Relaxed structures: R-3m SrSn2As2(0001) on Fm-3m Cu(111)

1 cell of SrSn2As2(0001) on 3 of Cu(111), with [11-20] along [1-21]; the film is strained by +3.4% and +3.4% in the plane and −3.5% along its normal. The learned potential PET-MAD placed the film on the substrate, for up to three pairs of terminations. DFT then relaxed up to 6 Å on each side of the interface, with the rest of the substrate held and the rest of the film rigid, and the same atoms of each slab alone.

The strained slab of R-3m SrSn2As2(0001) alone (4 As, 4 Sn and 2 Sr atoms), relaxed in r2SCAN+rVV10:
10
Lattice="0 4.3716 0 -3.7859 -2.1858 0 0 0 28.8" pbc="T T F"
Sn -1.262 -0.673 6.825
As -0.001 1.51 8.179
Sr -2.523 1.514 10.093
As -1.265 -0.68 12.02
Sn -0.004 1.501 13.317
Sn -2.526 1.506 15.476
As -1.264 -0.681 16.78
Sr 0 1.507 18.694
As -2.528 1.505 20.581
Sn -1.265 -0.683 21.917
